Relaxed structures: Si0.375Ge0.625/Si0.9375Ge0.0625 on Si(001)

Each layer is strained to the substrate's lattice, and an alloy is one quasirandom cell.

A superlattice of the two layers (Ge30Si66), relaxed in r2SCAN:
96
Lattice="7.682 0 0 0 7.682 0 0 0 33.3279" pbc="T T T"
Si 3.845 3.844 0.656
Si 7.681 3.853 0.666
Si 3.866 7.681 0.687
Si 7.659 7.672 0.697
Si 5.759 0.015 2.075
Ge 5.759 3.825 2.067
Ge 1.926 3.876 2.061
Ge 1.925 7.648 2.08
Ge 1.918 1.929 3.49
Si 5.763 1.898 3.461
Si 1.946 5.753 3.517
Ge 5.737 5.786 3.501
Ge 3.876 1.923 4.894
Ge 7.646 1.923 4.906
Ge 0.026 5.758 4.918
Si 3.818 5.758 4.909
Ge 3.866 3.863 6.344
Ge 3.835 7.66 6.323
Ge 0.007 0.004 6.364
Ge 7.656 3.836 6.385
Ge 1.935 0.029 7.812
Ge 1.933 3.813 7.813
Si 5.748 3.848 7.787
Ge 5.749 7.675 7.786
Si 1.95 1.918 9.242
Ge 5.73 1.948 9.21
Ge 5.733 5.734 9.217
Ge 1.947 5.765 9.248
Ge 0.021 1.921 10.641
Si 3.821 1.922 10.639
Si 3.853 5.761 10.662
Ge 7.668 5.762 10.666
Si 3.866 0.005 12.008
Si 0.004 3.84 12.047
Si 3.837 3.837 11.998
Si 7.655 0.003 12.058
Si 5.748 0.027 13.416
Ge 5.749 3.811 13.418
Ge 1.933 3.872 13.428
Ge 1.933 7.652 13.416
Ge 1.925 1.917 14.845
Si 5.753 1.893 14.822
Ge 5.729 5.789 14.83
Si 1.95 5.765 14.863
Ge 3.873 1.913 16.269
Ge 7.647 1.913 16.258
Ge 0.018 5.767 16.252
Si 3.823 5.767 16.261
Si 3.849 3.868 17.638
Si 7.672 3.843 17.654
Si 3.842 7.654 17.653
Si 7.679 7.679 17.669
Si 1.923 3.841 18.99
Si 5.757 3.853 19.014
Si 1.923 7.681 19.014
Si 5.757 7.669 19.018
Si 1.927 1.929 20.36
Si 5.754 1.921 20.364
Si 1.919 5.752 20.364
Si 5.762 5.76 20.389
Si 0.003 1.926 21.713
Si 3.838 1.926 21.732
Si 0.007 5.755 21.735
Si 3.833 5.755 21.736
Si 0.025 0.008 23.07
Si 3.815 0 23.081
Si 0.001 3.832 23.093
Si 3.84 3.84 23.104
Si 1.916 0.006 24.458
Ge 5.766 0.004 24.459
Si 1.916 3.835 24.459
Si 5.766 3.836 24.46
Si 1.92 1.921 25.829
Si 5.787 5.736 25.829
Si 1.896 5.761 25.807
Si 5.762 1.945 25.852
Si 0.006 1.926 27.199
Si 3.836 1.926 27.201
Si 0.006 5.756 27.198
Ge 3.837 5.756 27.201
Si 0.001 0.001 28.553
Si 3.841 0.026 28.576
Si 0.009 3.84 28.567
Si 3.833 3.815 28.591
Si 1.916 0.004 29.923
Si 5.768 0.008 29.921
Si 1.916 3.838 29.947
Si 5.768 3.833 29.925
Si 1.913 1.911 31.298
Si 5.771 1.919 31.295
Si 1.921 5.771 31.293
Si 5.762 5.764 31.269
Si 3.841 1.914 32.647
Si 3.853 5.77 32.641
Si 7.672 5.77 32.642
Si 0.002 1.914 32.668
